Relaxed structures from a DFT study of Mn at the Σ9 (221)[1-10] symmetric tilt grain boundary in fcc Cu

They can include metastable forms and reference structures, such as a clean host or a free molecule. Learned potentials proposed many of the starting structures, and made any amorphous part.

A periodic cell (Cu159Mn, net moment 4.3 μB), relaxed in r2SCAN with the first 24 atoms held:
160
Lattice="5.0567 7.5851 0 -5.0567 7.5851 0 0 0 24.3459" pbc="T T T"
Cu 0 0.867 0.545
Cu -2.528 8.452 0.545
Cu 0 8.452 0.545
Cu 2.528 8.452 0.545
Cu -1.264 2.915 1.049
Cu 1.264 2.915 1.049
Cu -1.264 10.5 1.049
Cu 1.264 10.5 1.049
Cu -2.529 5.087 1.557
Cu 0 5.087 1.557
Cu 2.529 5.087 1.557
Cu 0 12.672 1.557
Cu -3.793 8.88 22.789
Cu -1.264 8.88 22.789
Cu 1.264 8.88 22.789
Cu 3.793 8.88 22.789
Cu -2.529 6.708 23.297
Cu 0 6.707 23.297
Cu 2.529 6.708 23.297
Cu 0 14.293 23.297
Cu -1.264 4.66 23.801
Cu 1.264 4.66 23.801
Cu -1.264 12.245 23.801
Cu 1.264 12.245 23.801
Cu -3.789 7.138 2.212
Cu -1.261 7.137 2.21
Cu 1.268 7.138 2.212
Cu 3.796 7.139 2.213
Cu 0.007 1.669 2.857
Cu -2.522 9.254 2.853
Cu 0.008 9.253 2.853
Cu 2.536 9.254 2.857
Cu -1.257 3.801 3.382
Cu 1.271 3.801 3.381
Cu -1.257 11.387 3.379
Cu 1.272 11.387 3.381
Cu -2.519 5.891 3.981
Cu 0.009 5.891 3.981
Cu 2.537 5.894 3.981
Cu 0.009 13.479 3.981
Cu -3.78 7.981 4.613
Cu -1.252 7.981 4.603
Cu 1.277 7.981 4.613
Cu 3.805 7.982 4.615
Cu 0.013 2.521 5.188
Cu -2.515 10.105 5.179
Cu 0.014 10.105 5.179
Cu 2.543 10.107 5.188
Cu -1.249 4.628 5.766
Cu 1.279 4.629 5.762
Cu -1.249 12.216 5.758
Cu 1.281 12.215 5.762
Cu -2.506 6.717 6.382
Cu 0.016 6.716 6.383
Cu 2.547 6.716 6.389
Cu 0.019 14.301 6.389
Cu -3.774 8.818 6.974
Cu -1.244 8.816 6.959
Cu 1.285 8.818 6.974
Cu 3.812 8.819 6.979
Cu 0.021 3.362 7.546
Cu -2.509 10.944 7.525
Cu 0.023 10.944 7.524
Cu 2.55 10.947 7.545
Cu -1.239 5.453 8.173
Cu 1.278 5.46 8.159
Cu -1.239 13.04 8.161
Cu 1.3 13.045 8.158
Cu -2.504 7.537 8.773
Cu 0.027 7.537 8.773
Cu 2.555 7.533 8.785
Cu 0.025 15.119 8.784
Cu -1.236 2.09 9.307
Cu 1.291 2.091 9.305
Cu -1.235 9.668 9.281
Cu 1.294 9.676 9.305
Cu -2.489 4.21 9.945
Cu 0.024 4.21 9.946
Cu 2.537 4.209 9.892
Cu 0.055 11.795 9.891
Cu -3.764 6.246 10.617
Cu 1.299 6.246 10.618
Cu 3.824 6.221 10.628
Cu -1.233 6.262 10.616
Cu 0.031 0.834 11.107
Cu -2.499 8.428 11.098
Cu 0.048 8.427 11.096
Cu 2.575 8.419 11.107
Cu -1.228 2.889 11.629
Cu 1.268 2.891 11.627
Cu 1.334 10.475 11.627
Mn -1.227 10.556 11.651
Cu -2.508 6.712 12.717
Cu 0.021 6.713 12.718
Cu 2.549 6.707 12.726
Cu 0.022 14.292 12.726
Cu -1.243 4.661 13.206
Cu 1.295 4.659 13.211
Cu 1.275 12.243 13.212
Cu -1.243 12.285 13.342
Cu 0.02 2.499 13.746
Cu 2.561 10.084 13.746
Cu -2.521 10.097 13.783
Cu 0.047 10.095 13.785
Cu -3.769 8.027 14.396
Cu -1.243 8.038 14.387
Cu 1.284 8.026 14.396
Cu 3.814 8.023 14.398
Cu -2.505 5.91 15.029
Cu 0.014 5.91 15.029
Cu 2.531 5.925 15.064
Cu 0.035 13.511 15.064
Cu -1.245 3.78 15.561
Cu 1.278 3.786 15.575
Cu -1.245 11.362 15.613
Cu 1.289 11.371 15.576
Cu 0.019 1.685 16.168
Cu -2.511 9.266 16.182
Cu 0.018 9.265 16.183
Cu 2.545 9.27 16.168
Cu -3.771 7.181 16.806
Cu -1.249 7.176 16.796
Cu 1.272 7.18 16.806
Cu 3.807 7.181 16.808
Cu -2.512 5.053 17.37
Cu 0.013 5.053 17.37
Cu 2.541 5.054 17.386
Cu 0.017 12.64 17.386
Cu -1.251 2.942 17.95
Cu 1.278 2.943 17.956
Cu -1.251 10.525 17.97
Cu 1.277 10.528 17.956
Cu 0.012 0.856 18.579
Cu -2.515 8.438 18.584
Cu 0.009 8.438 18.584
Cu 2.538 8.441 18.579
Cu -3.781 6.332 19.164
Cu -1.254 6.33 19.16
Cu 1.273 6.332 19.164
Cu 3.803 6.334 19.167
Cu -2.519 4.203 19.729
Cu 0.009 4.203 19.728
Cu 2.537 4.203 19.737
Cu 0.01 11.788 19.737
Cu -1.258 2.111 20.36
Cu 1.271 2.111 20.361
Cu -1.258 9.696 20.368
Cu 1.27 9.696 20.361
Cu 0.006 0.02 20.966
Cu -2.522 7.603 20.966
Cu 0.005 7.603 20.966
Cu 2.534 7.605 20.966
Cu -1.26 5.467 21.488
Cu 1.268 5.468 21.49
Cu -1.259 13.054 21.492
Cu 1.27 13.053 21.49
Cu 0.002 3.349 22.131
Cu -2.527 10.934 22.135
Cu 0.003 10.934 22.135
Cu 2.531 10.934 22.132

A slab (Cu159Mn, net moment 4.3 μB), relaxed in r2SCAN with the first 24 atoms held:
160
Lattice="5.0567 7.5851 0 -5.0567 7.5851 0 0 0 36.21" pbc="T T F"
Cu -3.795 8.882 16.549
Cu -1.267 8.882 16.549
Cu 1.262 8.882 16.549
Cu 3.79 8.882 16.549
Cu -2.531 6.708 17.066
Cu -0.002 6.707 17.066
Cu 2.526 6.708 17.066
Cu -0.002 14.293 17.066
Cu -1.267 4.665 17.564
Cu 1.262 4.665 17.564
Cu -1.267 12.25 17.564
Cu 1.262 12.25 17.564
Cu -0.002 0.872 18.65
Cu -2.531 8.457 18.65
Cu -0.002 8.457 18.65
Cu 2.526 8.457 18.65
Cu -1.267 2.915 19.148
Cu 1.262 2.915 19.148
Cu -1.267 10.5 19.148
Cu 1.262 10.5 19.148
Cu -2.531 5.089 19.665
Cu -0.002 5.089 19.665
Cu 2.526 5.089 19.665
Cu -0.002 12.674 19.665
Cu -2.526 6.703 6.48
Cu 0.002 6.702 6.479
Cu 2.531 6.702 6.48
Cu 0.002 14.288 6.48
Cu -1.262 4.631 6.99
Cu 1.267 4.631 6.99
Cu -1.262 12.216 6.99
Cu 1.266 12.216 6.991
Cu 0.002 2.545 7.543
Cu -2.526 10.13 7.543
Cu 0.002 10.13 7.543
Cu 2.531 10.13 7.543
Cu -3.79 8.057 8.106
Cu -1.262 8.056 8.106
Cu 1.266 8.057 8.106
Cu 3.795 8.057 8.107
Cu -2.526 5.919 8.774
Cu 0.003 5.919 8.774
Cu 2.531 5.919 8.774
Cu 0.002 13.504 8.774
Cu -1.262 3.785 9.337
Cu 1.266 3.785 9.337
Cu -1.262 11.37 9.338
Cu 1.266 11.37 9.338
Cu 0.002 1.677 9.926
Cu -2.526 9.262 9.926
Cu 0.002 9.262 9.926
Cu 2.531 9.262 9.926
Cu -3.791 7.176 10.536
Cu -1.263 7.176 10.536
Cu 1.266 7.176 10.536
Cu 3.794 7.176 10.536
Cu -2.528 5.056 11.12
Cu 0 5.056 11.12
Cu 2.529 5.056 11.121
Cu 0 12.641 11.121
Cu -1.264 2.941 11.71
Cu 1.264 2.941 11.71
Cu -1.264 10.527 11.71
Cu 1.264 10.526 11.71
Cu 0 0.849 12.329
Cu -2.528 8.434 12.329
Cu 0 8.434 12.33
Cu 2.528 8.434 12.329
Cu -3.792 6.33 12.91
Cu -1.264 6.33 12.911
Cu 1.265 6.331 12.91
Cu 3.793 6.331 12.911
Cu -2.529 4.204 13.486
Cu 0 4.204 13.486
Cu 2.528 4.204 13.486
Cu 0 11.789 13.486
Cu -1.264 2.109 14.117
Cu 1.264 2.109 14.117
Cu -1.264 9.694 14.117
Cu 1.264 9.694 14.117
Cu -0.001 0.018 14.721
Cu -2.529 7.603 14.721
Cu -0.001 7.603 14.721
Cu 2.527 7.603 14.721
Cu -1.266 5.471 15.246
Cu 1.263 5.471 15.246
Cu -1.265 13.056 15.247
Cu 1.263 13.056 15.246
Cu -0.001 3.353 15.889
Cu -2.53 10.938 15.889
Cu -0.001 10.938 15.889
Cu 2.527 10.938 15.889
Cu -3.794 7.145 20.325
Cu -1.265 7.144 20.316
Cu 1.264 7.144 20.324
Cu 3.791 7.145 20.326
Cu -0.002 1.677 20.969
Cu -2.53 9.262 20.968
Cu -0.001 9.262 20.967
Cu 2.527 9.262 20.969
Cu -1.266 3.808 21.493
Cu 1.262 3.809 21.493
Cu -1.265 11.394 21.491
Cu 1.263 11.394 21.493
Cu -2.527 5.902 22.093
Cu -0.002 5.902 22.093
Cu 2.528 5.901 22.098
Cu -0.001 13.486 22.098
Cu -3.793 7.995 22.731
Cu -1.265 7.991 22.72
Cu 1.264 7.995 22.731
Cu 3.792 7.994 22.733
Cu 0 2.535 23.306
Cu -2.529 10.121 23.301
Cu 0.001 10.121 23.301
Cu 2.528 10.12 23.306
Cu -1.264 4.641 23.881
Cu 1.259 4.644 23.878
Cu -1.265 12.226 23.882
Cu 1.268 12.229 23.878
Cu -2.53 6.729 24.504
Cu 0.001 6.73 24.503
Cu 2.528 6.73 24.509
Cu -0.001 14.316 24.509
Cu -3.791 8.846 25.1
Cu -1.264 8.836 25.082
Cu 1.263 8.846 25.1
Cu 3.792 8.845 25.099
Cu -0.003 3.386 25.676
Cu -2.536 10.972 25.667
Cu 0.01 10.972 25.667
Cu 2.534 10.971 25.676
Cu -1.262 5.47 26.288
Cu 1.268 5.463 26.289
Cu -1.262 13.044 26.297
Cu 1.264 13.048 26.289
Cu -2.541 7.56 26.886
Cu 0.015 7.56 26.886
Cu 2.535 7.57 26.884
Cu -0.004 15.155 26.884
Cu -1.262 2.13 27.442
Cu 1.238 2.126 27.443
Cu 1.295 9.71 27.443
Mn -1.262 9.71 27.501
Cu -2.523 4.275 28.114
Cu -0.002 4.275 28.114
Cu 2.521 4.291 28.132
Cu 0.012 11.876 28.132
Cu -3.789 6.349 28.684
Cu 1.265 6.349 28.684
Cu 3.795 6.346 28.691
Cu -1.262 6.351 28.678
Cu -0.005 0.841 29.234
Cu 2.537 8.426 29.234
Cu -2.536 8.413 29.294
Cu 0.011 8.412 29.295
Cu -1.262 2.916 29.736
Cu 1.267 2.91 29.733
Cu 1.265 10.495 29.733
Cu -1.262 10.523 29.812

A slab (Cu159Mn, net moment 4.3 μB), relaxed in r2SCAN with the first 24 atoms held:
160
Lattice="5.0567 7.5851 0 -5.0567 7.5851 0 0 0 36.21" pbc="T T F"
Cu -3.795 8.882 16.549
Cu -1.267 8.882 16.549
Cu 1.262 8.882 16.549
Cu 3.79 8.882 16.549
Cu -2.531 6.708 17.066
Cu -0.002 6.707 17.066
Cu 2.526 6.708 17.066
Cu -0.002 14.293 17.066
Cu -1.267 4.665 17.564
Cu 1.262 4.665 17.564
Cu -1.267 12.25 17.564
Cu 1.262 12.25 17.564
Cu -0.002 0.872 18.65
Cu -2.531 8.457 18.65
Cu -0.002 8.457 18.65
Cu 2.526 8.457 18.65
Cu -1.267 2.915 19.148
Cu 1.262 2.915 19.148
Cu -1.267 10.5 19.148
Cu 1.262 10.5 19.148
Cu -2.531 5.089 19.665
Cu -0.002 5.089 19.665
Cu 2.526 5.089 19.665
Cu -0.002 12.674 19.665
Cu -2.526 6.702 6.481
Cu 0.003 6.702 6.481
Cu 2.531 6.702 6.481
Cu 0.003 14.287 6.481
Cu -1.262 4.631 6.991
Cu 1.267 4.631 6.991
Cu -1.262 12.216 6.991
Cu 1.267 12.216 6.991
Cu 0.003 2.545 7.544
Cu -2.526 10.13 7.544
Cu 0.003 10.13 7.544
Cu 2.531 10.13 7.544
Cu -3.79 8.056 8.107
Cu -1.262 8.056 8.107
Cu 1.267 8.056 8.108
Cu 3.795 8.056 8.108
Cu -2.526 5.919 8.774
Cu 0.003 5.919 8.775
Cu 2.531 5.919 8.775
Cu 0.003 13.504 8.775
Cu -1.262 3.785 9.338
Cu 1.266 3.785 9.338
Cu -1.262 11.37 9.338
Cu 1.266 11.37 9.338
Cu 0.003 1.677 9.927
Cu -2.526 9.262 9.927
Cu 0.002 9.262 9.927
Cu 2.531 9.262 9.927
Cu -3.791 7.175 10.536
Cu -1.263 7.175 10.536
Cu 1.266 7.175 10.537
Cu 3.794 7.175 10.537
Cu -2.528 5.056 11.121
Cu 0.001 5.056 11.121
Cu 2.529 5.056 11.121
Cu 0.001 12.641 11.121
Cu -1.264 2.941 11.711
Cu 1.265 2.941 11.711
Cu -1.264 10.526 11.711
Cu 1.264 10.526 11.711
Cu 0 0.848 12.33
Cu -2.528 8.434 12.33
Cu 0 8.433 12.33
Cu 2.528 8.434 12.33
Cu -3.792 6.33 12.911
Cu -1.263 6.33 12.911
Cu 1.265 6.33 12.911
Cu 3.793 6.33 12.911
Cu -2.528 4.203 13.486
Cu 0 4.204 13.486
Cu 2.528 4.203 13.486
Cu 0 11.789 13.486
Cu -1.264 2.109 14.117
Cu 1.264 2.109 14.117
Cu -1.264 9.694 14.117
Cu 1.264 9.694 14.117
Cu -0.001 0.018 14.721
Cu -2.529 7.603 14.721
Cu -0.001 7.603 14.722
Cu 2.527 7.603 14.721
Cu -1.266 5.471 15.246
Cu 1.263 5.471 15.247
Cu -1.266 13.056 15.247
Cu 1.263 13.056 15.246
Cu -0.001 3.353 15.89
Cu -2.529 10.938 15.889
Cu -0.001 10.938 15.889
Cu 2.527 10.938 15.889
Cu -3.793 7.144 20.326
Cu -1.265 7.144 20.326
Cu 1.263 7.145 20.325
Cu 3.792 7.145 20.325
Cu -0.001 1.677 20.968
Cu -2.53 9.261 20.968
Cu -0.001 9.263 20.968
Cu 2.527 9.264 20.968
Cu -1.266 3.811 21.494
Cu 1.264 3.811 21.49
Cu -1.266 11.396 21.489
Cu 1.264 11.396 21.494
Cu -2.528 5.901 22.101
Cu 0 5.902 22.1
Cu 2.528 5.899 22.092
Cu 0 13.487 22.1
Cu -3.793 7.995 22.731
Cu -1.264 7.994 22.731
Cu 1.264 7.996 22.728
Cu 3.793 7.996 22.728
Cu 0.005 2.541 23.298
Cu -2.527 10.123 23.301
Cu -0.002 10.126 23.297
Cu 2.529 10.124 23.305
Cu -1.264 4.641 23.889
Cu 1.263 4.638 23.881
Cu -1.262 12.223 23.881
Cu 1.265 12.226 23.889
Cu -2.528 6.733 24.509
Cu 0.002 6.735 24.513
Cu 2.529 6.723 24.494
Cu -0.001 14.32 24.513
Cu -3.788 8.851 25.093
Cu -1.266 8.851 25.093
Cu 1.258 8.853 25.09
Cu 3.801 8.853 25.09
Cu -0.002 3.378 25.675
Cu -2.526 10.97 25.675
Cu 0.006 10.962 25.675
Cu 2.531 10.964 25.688
Cu -1.267 5.467 26.295
Cu 1.251 5.451 26.29
Cu -1.245 13.037 26.29
Cu 1.272 13.052 26.295
Cu -5.029 7.578 26.89
Cu -2.526 7.582 26.88
Cu -0.022 7.579 26.89
Mn 2.531 7.567 26.939
Cu 1.271 2.14 27.442
Cu -1.264 9.725 27.442
Cu -1.251 2.156 27.461
Cu 1.258 9.741 27.461
Cu -2.525 4.276 28.126
Cu 0.002 4.278 28.117
Cu 2.531 4.282 28.111
Cu 0.005 11.863 28.117
Cu -3.783 6.346 28.686
Cu -1.267 6.346 28.685
Cu 1.255 6.326 28.753
Cu 3.808 6.325 28.753
Cu -0.002 0.851 29.228
Cu -2.525 8.437 29.225
Cu 0.008 8.437 29.228
Cu 2.531 8.435 29.318
Cu 1.268 2.923 29.738
Cu -1.262 10.508 29.738
Cu -1.257 2.936 29.755
Cu 1.264 10.521 29.755

A slab (Cu159Mn, net moment 4.5 μB), relaxed in r2SCAN with the first 24 atoms held:
160
Lattice="5.0567 7.5851 0 -5.0567 7.5851 0 0 0 36.21" pbc="T T F"
Cu -3.795 8.882 16.549
Cu -1.267 8.882 16.549
Cu 1.262 8.882 16.549
Cu 3.79 8.882 16.549
Cu -2.531 6.708 17.066
Cu -0.002 6.707 17.066
Cu 2.526 6.708 17.066
Cu -0.002 14.293 17.066
Cu -1.267 4.665 17.564
Cu 1.262 4.665 17.564
Cu -1.267 12.25 17.564
Cu 1.262 12.25 17.564
Cu -0.002 0.872 18.65
Cu -2.531 8.457 18.65
Cu -0.002 8.457 18.65
Cu 2.526 8.457 18.65
Cu -1.267 2.915 19.148
Cu 1.262 2.915 19.148
Cu -1.267 10.5 19.148
Cu 1.262 10.5 19.148
Cu -2.531 5.089 19.665
Cu -0.002 5.089 19.665
Cu 2.526 5.089 19.665
Cu -0.002 12.674 19.665
Cu -2.526 6.702 6.481
Cu 0.002 6.702 6.481
Cu 2.531 6.702 6.481
Cu 0.002 14.287 6.481
Cu -1.262 4.63 6.991
Cu 1.266 4.63 6.991
Cu -1.262 12.215 6.991
Cu 1.266 12.215 6.991
Cu 0.002 2.544 7.544
Cu -2.526 10.129 7.544
Cu 0.002 10.129 7.544
Cu 2.531 10.129 7.544
Cu -3.79 8.056 8.107
Cu -1.262 8.056 8.107
Cu 1.267 8.056 8.107
Cu 3.795 8.056 8.107
Cu -2.526 5.918 8.774
Cu 0.003 5.918 8.774
Cu 2.531 5.918 8.774
Cu 0.002 13.504 8.774
Cu -1.262 3.784 9.338
Cu 1.266 3.784 9.338
Cu -1.262 11.369 9.338
Cu 1.266 11.37 9.338
Cu 0.002 1.676 9.927
Cu -2.526 9.261 9.927
Cu 0.002 9.261 9.927
Cu 2.531 9.261 9.927
Cu -3.791 7.175 10.536
Cu -1.263 7.175 10.536
Cu 1.266 7.175 10.536
Cu 3.794 7.175 10.537
Cu -2.528 5.055 11.121
Cu 0 5.055 11.121
Cu 2.529 5.055 11.121
Cu 0 12.64 11.121
Cu -1.264 2.941 11.711
Cu 1.264 2.941 11.711
Cu -1.264 10.526 11.711
Cu 1.264 10.526 11.711
Cu 0 0.848 12.33
Cu -2.528 8.433 12.33
Cu 0 8.433 12.33
Cu 2.528 8.433 12.33
Cu -3.792 6.33 12.911
Cu -1.264 6.33 12.911
Cu 1.265 6.33 12.911
Cu 3.793 6.33 12.911
Cu -2.529 4.203 13.486
Cu 0 4.203 13.486
Cu 2.528 4.203 13.486
Cu 0 11.788 13.486
Cu -1.264 2.109 14.117
Cu 1.264 2.109 14.117
Cu -1.264 9.694 14.117
Cu 1.264 9.694 14.117
Cu -0.001 0.018 14.721
Cu -2.529 7.603 14.721
Cu -0.001 7.603 14.721
Cu 2.527 7.603 14.721
Cu -1.265 5.471 15.246
Cu 1.263 5.471 15.246
Cu -1.265 13.056 15.247
Cu 1.263 13.056 15.246
Cu -0.001 3.353 15.89
Cu -2.529 10.938 15.889
Cu -0.001 10.938 15.889
Cu 2.527 10.938 15.889
Cu -3.794 7.145 20.324
Cu -1.265 7.144 20.322
Cu 1.264 7.145 20.325
Cu 3.792 7.145 20.326
Cu -0.001 1.678 20.969
Cu -2.53 9.263 20.967
Cu 0 9.263 20.967
Cu 2.528 9.263 20.969
Cu -1.265 3.809 21.495
Cu 1.262 3.81 21.493
Cu -1.265 11.396 21.49
Cu 1.264 11.395 21.493
Cu -2.528 5.901 22.096
Cu -0.001 5.901 22.096
Cu 2.528 5.902 22.099
Cu 0 13.488 22.098
Cu -3.793 7.996 22.729
Cu -1.264 7.995 22.723
Cu 1.266 7.996 22.729
Cu 3.793 7.996 22.734
Cu 0 2.537 23.307
Cu -2.528 10.124 23.299
Cu 0.002 10.124 23.299
Cu 2.531 10.122 23.307
Cu -1.264 4.642 23.887
Cu 1.264 4.642 23.883
Cu -1.264 12.227 23.882
Cu 1.265 12.227 23.883
Cu -2.528 6.735 24.5
Cu 0.001 6.735 24.5
Cu 2.531 6.733 24.511
Cu -0.001 14.318 24.51
Cu -3.794 8.846 25.093
Cu -1.263 8.848 25.082
Cu 1.268 8.846 25.093
Cu 3.793 8.844 25.105
Cu 0.001 3.384 25.68
Cu -2.528 10.967 25.669
Cu 0.003 10.967 25.669
Cu 2.531 10.969 25.68
Cu -1.261 5.476 26.287
Cu 1.265 5.474 26.283
Cu -1.261 13.053 26.303
Cu 1.27 13.06 26.283
Cu -2.524 7.585 26.871
Cu 0.003 7.585 26.871
Cu 2.541 7.564 26.902
Cu -0.006 15.149 26.902
Cu -1.261 2.125 27.447
Cu 1.261 2.119 27.435
Cu -1.261 9.709 27.426
Cu 1.274 9.705 27.435
Cu 2.505 4.24 28.078
Cu -2.516 4.266 28.105
Cu -0.006 4.266 28.105
Cu 0.031 11.826 28.078
Cu -3.754 6.345 28.673
Cu 1.233 6.345 28.673
Cu -1.261 6.351 28.671
Mn 3.796 6.248 28.951
Cu 0.021 0.873 29.239
Cu -2.519 8.447 29.224
Cu -0.003 8.447 29.224
Cu 2.513 8.458 29.238
Cu -1.261 2.924 29.745
Cu 1.272 2.941 29.742
Cu -1.261 10.539 29.717
Cu 1.263 10.526 29.742

A slab (Cu159Mn, net moment 4.6 μB), relaxed in r2SCAN with the first 24 atoms held:
160
Lattice="5.0567 7.5851 0 -5.0567 7.5851 0 0 0 36.21" pbc="T T F"
Cu -3.795 8.882 16.549
Cu -1.267 8.882 16.549
Cu 1.262 8.882 16.549
Cu 3.79 8.882 16.549
Cu -2.531 6.708 17.066
Cu -0.002 6.707 17.066
Cu 2.526 6.708 17.066
Cu -0.002 14.293 17.066
Cu -1.267 4.665 17.564
Cu 1.262 4.665 17.564
Cu -1.267 12.25 17.564
Cu 1.262 12.25 17.564
Cu -0.002 0.872 18.65
Cu -2.531 8.457 18.65
Cu -0.002 8.457 18.65
Cu 2.526 8.457 18.65
Cu -1.267 2.915 19.148
Cu 1.262 2.915 19.148
Cu -1.267 10.5 19.148
Cu 1.262 10.5 19.148
Cu -2.531 5.089 19.665
Cu -0.002 5.089 19.665
Cu 2.526 5.089 19.665
Cu -0.002 12.674 19.665
Cu -2.525 6.701 6.481
Cu 0.003 6.701 6.481
Cu 2.531 6.701 6.481
Cu 0.003 14.286 6.481
Cu -1.261 4.63 6.991
Cu 1.267 4.63 6.991
Cu -1.261 12.215 6.991
Cu 1.267 12.215 6.991
Cu 0.003 2.544 7.544
Cu -2.525 10.129 7.544
Cu 0.003 10.129 7.544
Cu 2.531 10.129 7.544
Cu -3.789 8.056 8.107
Cu -1.261 8.055 8.107
Cu 1.267 8.056 8.107
Cu 3.796 8.056 8.107
Cu -2.525 5.918 8.774
Cu 0.003 5.918 8.774
Cu 2.532 5.918 8.774
Cu 0.003 13.503 8.774
Cu -1.261 3.784 9.338
Cu 1.267 3.784 9.338
Cu -1.261 11.369 9.338
Cu 1.267 11.369 9.338
Cu 0.003 1.676 9.927
Cu -2.525 9.261 9.927
Cu 0.003 9.261 9.927
Cu 2.531 9.261 9.927
Cu -3.79 7.175 10.537
Cu -1.262 7.175 10.537
Cu 1.266 7.175 10.536
Cu 3.795 7.175 10.537
Cu -2.527 5.055 11.121
Cu 0.001 5.055 11.121
Cu 2.529 5.055 11.121
Cu 0.001 12.64 11.121
Cu -1.263 2.94 11.711
Cu 1.265 2.94 11.711
Cu -1.263 10.525 11.711
Cu 1.265 10.525 11.711
Cu 0.001 0.848 12.33
Cu -2.528 8.433 12.33
Cu 0.001 8.433 12.33
Cu 2.529 8.433 12.33
Cu -3.791 6.33 12.911
Cu -1.263 6.33 12.911
Cu 1.265 6.33 12.911
Cu 3.794 6.33 12.911
Cu -2.528 4.203 13.486
Cu 0 4.203 13.486
Cu 2.529 4.203 13.486
Cu 0 11.788 13.486
Cu -1.264 2.109 14.117
Cu 1.264 2.109 14.117
Cu -1.264 9.694 14.117
Cu 1.264 9.694 14.117
Cu -0.001 0.018 14.721
Cu -2.529 7.603 14.721
Cu -0.001 7.603 14.721
Cu 2.528 7.602 14.721
Cu -1.265 5.471 15.247
Cu 1.263 5.471 15.246
Cu -1.265 13.056 15.246
Cu 1.263 13.056 15.247
Cu -0.001 3.353 15.889
Cu -2.529 10.938 15.889
Cu -0.001 10.938 15.889
Cu 2.527 10.938 15.889
Cu -3.794 7.145 20.324
Cu -1.265 7.145 20.324
Cu 1.263 7.145 20.324
Cu 3.791 7.145 20.323
Cu -0.001 1.678 20.968
Cu -2.529 9.263 20.969
Cu -0.001 9.263 20.968
Cu 2.527 9.263 20.966
Cu -1.264 3.81 21.492
Cu 1.264 3.809 21.494
Cu -1.265 11.394 21.494
Cu 1.263 11.395 21.492
Cu -2.528 5.903 22.095
Cu 0.001 5.902 22.097
Cu 2.528 5.901 22.098
Cu -0.001 13.487 22.097
Cu -3.792 7.996 22.729
Cu -1.263 7.997 22.729
Cu 1.265 7.996 22.726
Cu 3.793 7.996 22.726
Cu 0.002 2.537 23.305
Cu -2.527 10.12 23.308
Cu 0.001 10.122 23.305
Cu 2.53 10.122 23.3
Cu -1.264 4.643 23.879
Cu 1.266 4.64 23.886
Cu -1.265 12.225 23.886
Cu 1.265 12.228 23.879
Cu -2.527 6.737 24.504
Cu 0.002 6.735 24.503
Cu 2.529 6.734 24.503
Cu 0 14.32 24.503
Cu -3.791 8.845 25.1
Cu -1.264 8.845 25.1
Cu 1.266 8.845 25.091
Cu 3.794 8.845 25.091
Cu 0.003 3.381 25.674
Cu -2.526 10.964 25.684
Cu 0.002 10.966 25.674
Cu 2.531 10.969 25.669
Cu -1.263 5.472 26.276
Cu 1.267 5.471 26.285
Cu -1.261 13.056 26.285
Cu 1.269 13.056 26.276
Cu -5.052 7.578 26.882
Cu -2.525 7.579 26.904
Cu 0.002 7.579 26.882
Cu 2.532 7.576 26.879
Cu -1.263 2.127 27.431
Cu 1.271 9.712 27.431
Cu 1.273 2.118 27.456
Cu -1.265 9.703 27.456
Cu -2.525 4.263 28.093
Cu 0.005 4.253 28.082
Cu 2.532 4.26 28.102
Cu 0.003 11.837 28.082
Cu -3.809 6.309 28.667
Cu -1.24 6.309 28.668
Cu 1.272 6.329 28.676
Cu 3.793 6.328 28.676
Cu -0.027 0.844 29.23
Cu 0.035 8.429 29.23
Cu 2.532 8.424 29.223
Mn -2.525 8.377 29.469
Cu -1.267 2.921 29.727
Cu 1.274 10.507 29.727
Cu 1.25 2.966 29.756
Cu -1.243 10.552 29.756
